Relaxed crystal structures

DyFeO3 (R3c), relaxed in r2SCAN:
{"group": "R3c", "cell": {"a": 5.427, "c": 13.597}, "sites": [["Dy", "6a", 0, 0, 0], ["Fe", "6a", 0, 0, 0.2272], ["O", "18b", 0.075, 0.348, 0.2949]]}

DyFeO3 (Pnma), relaxed in r2SCAN:
{"group": "Pnma", "cell": {"a": 5.599, "b": 7.588, "c": 5.256}, "sites": [["Dy", "4c", 0.071, 0.25, 0.4801], ["Fe", "4a", 0, 0, 0], ["O", "4c", 0.461, 0.25, 0.6121], ["O", "8d", 0.1952, 0.5574, 0.6926]]}

DyFeO3 (P63cm), relaxed in r2SCAN:
{"group": "P6_3cm", "cell": {"a": 6.072, "c": 11.669}, "sites": [["Dy", "2a", 0, 0, 0.274], ["Dy", "4b", "1/3", "2/3", 0.2288], ["Fe", "6c", 0.3341, 0, -0.0026], ["O", "6c", 0.3052, 0, 0.1612], ["O", "6c", 0.6393, 0, 0.3348], ["O", "2a", 0, 0, 0.4755], ["O", "4b", "1/3", "2/3", 0.0161]]}
